Relaxed point defects in SrLa2O4 (Pnma)

Each is one defect in a periodic cell, named by the atoms that it adds and removes. Nearby atoms may have rearranged, and its site needn't be the most stable one. Unless it was free, the lattice is the bulk crystal's, which may come from another functional.

Ca in place of one La atom (CaLa23O48Sr12, charge -1), loosely relaxed in r2SCAN:
84
Lattice="10.2831 0 0 0 11.0139 0 0 0 12.3572" pbc="T T T"
O 3.596 2.795 0.142
O 3.615 6.424 0.108
O 3.599 10.048 0.146
O 0.623 2.747 1.055
O 0.632 6.42 1.054
O 0.619 10.102 1.055
La 9.233 0.923 1.328
La 9.248 4.585 1.322
La 9.249 8.254 1.32
La 5.777 2.745 1.428
La 5.779 10.104 1.43
La 5.777 6.421 1.461
Sr 2.516 0.919 1.743
Sr 2.513 4.584 1.783
Sr 2.51 8.261 1.777
O 7.93 2.762 2.398
O 7.936 6.42 2.386
O 7.936 10.086 2.393
O 4.976 0.917 2.597
O 4.995 4.585 2.615
O 4.997 8.259 2.615
O 10.082 0.916 3.58
O 10.1 4.587 3.568
O 10.101 8.264 3.564
O 2.81 2.76 3.776
O 2.81 6.424 3.786
O 2.809 10.083 3.769
Sr 7.627 0.915 4.384
Sr 7.623 4.58 4.376
Sr 7.627 8.27 4.371
La 0.651 2.749 4.686
La 0.644 6.426 4.688
La 0.655 10.098 4.685
La 4.107 0.91 4.83
La 4.122 4.588 4.847
La 4.118 8.261 4.845
O 5.772 2.751 5.136
O 5.776 6.426 5.131
O 5.775 10.09 5.137
O 8.78 2.757 6.064
O 8.767 6.424 6.073
O 8.786 10.088 6.066
O 1.534 0.919 6.27
O 1.512 4.596 6.27
O 1.515 8.255 6.273
O 4.493 0.918 7.195
O 4.496 4.593 7.245
O 4.5 8.252 7.243
La 6.147 2.746 7.543
La 6.172 6.42 7.514
La 6.147 10.105 7.545
La 9.651 0.921 7.649
La 9.636 4.587 7.666
La 9.639 8.254 7.667
Sr 2.669 2.71 8.02
Sr 2.637 6.418 7.978
Sr 2.667 10.119 8.014
O 7.504 0.919 8.562
O 7.475 4.583 8.585
O 7.474 8.261 8.582
O 0.191 2.751 8.777
O 0.167 6.421 8.789
O 0.19 10.098 8.774
O 5.284 2.691 9.745
O 5.308 6.421 9.747
O 5.284 10.154 9.745
O 2.34 8.259 9.946
O 2.342 0.918 10
O 2.34 4.591 9.952
Sr 7.748 2.713 10.574
Sr 7.783 6.424 10.564
Sr 7.739 10.134 10.571
La 4.508 4.533 10.842
La 4.504 8.311 10.837
Ca 4.458 0.914 10.896
La 1.054 2.732 11.024
La 1.031 6.429 11.027
La 1.059 10.114 11.021
O 9.647 0.913 11.297
O 9.656 4.595 11.303
O 9.653 8.257 11.301
O 6.673 4.584 12.237
O 6.671 8.26 12.237
O 6.704 0.917 12.284

Ca in place of one La atom (CaLa23O48Sr12, charge +1), loosely relaxed in r2SCAN:
84
Lattice="10.2831 0 0 0 11.0139 0 0 0 12.3572" pbc="T T T"
O 3.609 2.794 0.107
O 3.667 6.392 0.111
O 3.624 10.097 0.052
O 0.633 2.76 1.078
O 0.645 6.404 1.071
O 0.651 10.107 1.059
La 9.243 4.58 1.335
La 9.271 8.261 1.347
La 9.264 0.906 1.372
La 5.802 2.735 1.459
La 5.763 6.389 1.526
La 5.801 10.076 1.474
Sr 2.513 0.937 1.773
Sr 2.438 4.566 1.79
Sr 2.512 8.282 1.777
O 7.945 2.716 2.389
O 7.946 6.454 2.39
O 7.942 10.078 2.419
O 5.002 0.919 2.584
O 4.962 8.238 2.587
O 5.35 4.483 2.907
O 10.068 0.91 3.63
O 10.103 4.589 3.599
O 10.137 8.255 3.575
O 2.777 2.754 3.719
O 2.745 10.015 3.703
O 2.852 6.294 3.766
Sr 7.658 4.733 4.324
Sr 7.563 0.822 4.41
Sr 7.646 8.275 4.384
Ca 3.988 0.727 4.577
La 0.669 2.736 4.686
La 0.678 6.431 4.692
La 0.664 10.091 4.719
La 4.13 8.246 4.835
La 4.053 4.533 4.877
O 5.795 6.448 5.133
O 5.753 10.014 5.124
O 5.474 2.144 5.581
O 8.786 6.457 6.068
O 8.696 10.103 6.106
O 8.566 2.832 6.155
O 1.473 0.898 6.343
O 1.591 4.563 6.28
O 1.486 8.246 6.316
O 4.682 1.441 6.689
O 4.602 4.609 7.196
O 4.497 8.242 7.203
La 6.212 10.111 7.446
La 6.17 6.483 7.486
La 9.656 0.919 7.686
La 6.396 2.893 7.676
La 9.673 4.621 7.652
La 9.609 8.265 7.669
Sr 2.66 2.789 7.914
Sr 2.671 6.419 7.991
Sr 2.621 9.973 8.035
O 7.471 0.893 8.639
O 7.419 8.378 8.61
O 7.55 4.709 8.67
O 0.152 2.778 8.785
O 0.163 6.445 8.803
O 0.119 10.09 8.843
O 4.883 10.212 9.41
O 5.257 6.441 9.704
O 5.335 2.744 9.756
O 2.337 0.975 9.936
O 2.346 4.597 9.919
O 2.342 8.242 9.963
Sr 7.773 6.422 10.592
Sr 7.891 10.121 10.562
Sr 7.821 2.739 10.668
La 4.53 8.3 10.806
La 4.477 0.926 10.893
La 4.483 4.612 10.873
La 1.044 2.77 11.015
La 1.033 6.43 11.031
La 1.068 10.111 11.056
O 9.667 0.926 11.318
O 9.65 4.592 11.33
O 9.669 8.273 11.327
O 6.667 0.877 12.219
O 6.616 8.276 12.211
O 6.653 4.595 12.269
